Relaxed surfaces of Ti3Ga (P63/mmc)

Miller indices refer to the conventional cell with roughly a = 5.7 Å, c = 4.6 Å. A slab's termination, or an adsorbate's site, needn't be the most stable one. Unless it was free, the lattice is the bulk crystal's, which may come from another functional.

A (0001) slab (6 Ga and 18 Ti atoms), relaxed in PBEsol:
24
Lattice="5.6235 0 0 -2.8117 4.8701 0 0 0 26.1793" pbc="T T F"
Ga 0 3.247 7.307
Ti 1.461 0.843 7.431
Ti 4.163 0.843 7.431
Ti 2.812 3.183 7.431
Ti 0 1.652 9.609
Ti -1.381 4.044 9.609
Ti 1.381 4.044 9.609
Ga 2.812 1.623 9.672
Ga 0 3.247 11.93
Ti 1.434 0.828 11.958
Ti 4.19 0.828 11.958
Ti 2.812 3.215 11.958
Ga 2.812 1.623 14.25
Ti 0 1.655 14.221
Ti -1.378 4.042 14.221
Ti 1.378 4.042 14.221
Ga 0 3.247 16.507
Ti 1.431 0.826 16.571
Ti 4.193 0.826 16.571
Ti 2.812 3.218 16.571
Ti 0 1.687 18.749
Ti -1.351 4.027 18.749
Ti 1.351 4.027 18.749
Ga 2.812 1.623 18.872

A (10-10) slab (6 Ga and 18 Ti atoms), relaxed in PBEsol:
24
Lattice="4.5917 0 0 0 5.6235 0 0 0 27.7546" pbc="T T F"
Ti 3.444 2.812 7.309
Ga 3.444 0 7.425
Ti 1.148 1.416 8.181
Ti 1.148 4.207 8.181
Ti 3.444 1.409 9.846
Ti 3.444 4.214 9.846
Ga 1.148 0 10.593
Ti 1.148 2.812 10.687
Ti 3.444 0 12.202
Ga 3.444 2.812 12.273
Ti 1.148 1.428 13.039
Ti 1.148 4.195 13.039
Ti 3.444 1.428 14.716
Ti 3.444 4.195 14.716
Ga 1.148 2.812 15.481
Ti 1.148 0 15.553
Ti 3.444 2.812 17.068
Ga 3.444 0 17.162
Ti 1.148 1.409 17.909
Ti 1.148 4.214 17.909
Ti 3.444 1.416 19.573
Ti 3.444 4.207 19.573
Ga 1.148 0 20.329
Ti 1.148 2.812 20.446

A (20-21) slab (10 Ga and 30 Ti atoms), relaxed in PBEsol:
40
Lattice="5.6235 0 0 2.8117 10.3948 0 0 0 23.6935" pbc="T T F"
Ti 5.623 4.285 7.428
Ga 2.812 4.444 7.385
Ti 4.22 9.584 7.452
Ti 7.027 9.584 7.452
Ga 5.623 1.53 7.73
Ti 2.812 1.653 7.703
Ti 4.258 6.706 7.772
Ti 6.989 6.706 7.772
Ti 1.378 3.22 9.471
Ti 4.245 3.22 9.471
Ga 2.812 8.401 9.492
Ti 5.623 8.37 9.56
Ti 2.812 5.661 9.848
Ti 1.402 0.377 9.882
Ti 4.221 0.377 9.882
Ga 5.623 5.595 9.873
Ga 5.623 2.027 11.644
Ti 2.812 1.986 11.688
Ti 4.237 7.244 11.656
Ti 7.01 7.244 11.656
Ti 1.387 4.419 12.038
Ti 4.237 4.419 12.038
Ga 5.623 9.636 12.049
Ti 2.812 9.677 12.005
Ti 1.409 0.891 13.811
Ti 4.214 0.891 13.811
Ti 2.812 6.002 13.846
Ga 5.623 6.068 13.821
Ti 5.623 3.293 14.133
Ga 2.812 3.262 14.202
Ti 4.245 8.443 14.222
Ti 7.002 8.443 14.222
Ti 1.366 4.957 15.922
Ti 4.258 4.957 15.922
Ti 2.812 10.01 15.991
Ga 5.623 10.133 15.963
Ti 1.404 2.079 16.241
Ti 4.22 2.079 16.241
Ga 2.812 7.219 16.308
Ti 5.623 7.378 16.265

A (30-31) slab (14 Ga and 42 Ti atoms), relaxed in PBEsol:
56
Lattice="5.6235 0 0 2.8117 14.6107 0 0 0 24.7123" pbc="T T F"
Ti 2.812 2.186 7.462
Ga 5.623 2.193 7.465
Ti 4.201 14.448 7.493
Ti 7.046 14.448 7.493
Ga 2.812 9.358 8.119
Ti 5.623 9.203 8.192
Ti 4.255 11.651 8.216
Ti 6.992 11.651 8.216
Ti 2.812 6.666 8.753
Ti 1.407 4.082 8.922
Ti 4.217 4.082 8.922
Ga 5.623 6.489 8.875
Ga 2.812 13.557 9.68
Ti 5.623 13.565 9.74
Ti 1.38 1.354 9.763
Ti 4.243 1.354 9.763
Ti 4.24 8.413 10.343
Ti 7.007 8.413 10.343
Ga 5.623 10.838 10.435
Ti 2.812 10.885 10.413
Ga 5.623 3.272 11.206
Ti 1.419 5.658 11.17
Ti 4.204 5.658 11.17
Ti 2.812 3.204 11.284
Ti 5.623 0.568 11.995
Ti 4.242 12.731 11.967
Ti 7.005 12.731 11.967
Ga 2.812 0.547 12.056
Ti 2.812 7.549 12.717
Ga 5.623 7.57 12.656
Ti 4.242 9.997 12.745
Ti 7.005 9.997 12.745
Ti 5.623 4.914 13.428
Ti 1.393 2.46 13.542
Ti 4.231 2.46 13.542
Ga 2.812 4.845 13.506
Ti 2.812 11.843 14.299
Ga 5.623 11.89 14.277
Ti 4.24 14.315 14.369
Ti 7.007 14.315 14.369
Ti 1.432 6.763 14.949
Ti 4.192 6.763 14.949
Ga 2.812 9.171 15.033
Ti 5.623 9.163 14.973
Ga 2.812 1.628 15.837
Ti 1.405 4.036 15.79
Ti 4.219 4.036 15.79
Ti 5.623 1.452 15.959
Ti 4.255 11.077 16.496
Ti 6.992 11.077 16.496
Ti 5.623 13.525 16.52
Ga 2.812 13.37 16.593
Ga 2.812 5.924 17.247
Ti 4.201 8.28 17.22
Ti 7.046 8.28 17.22
Ti 5.623 5.931 17.25
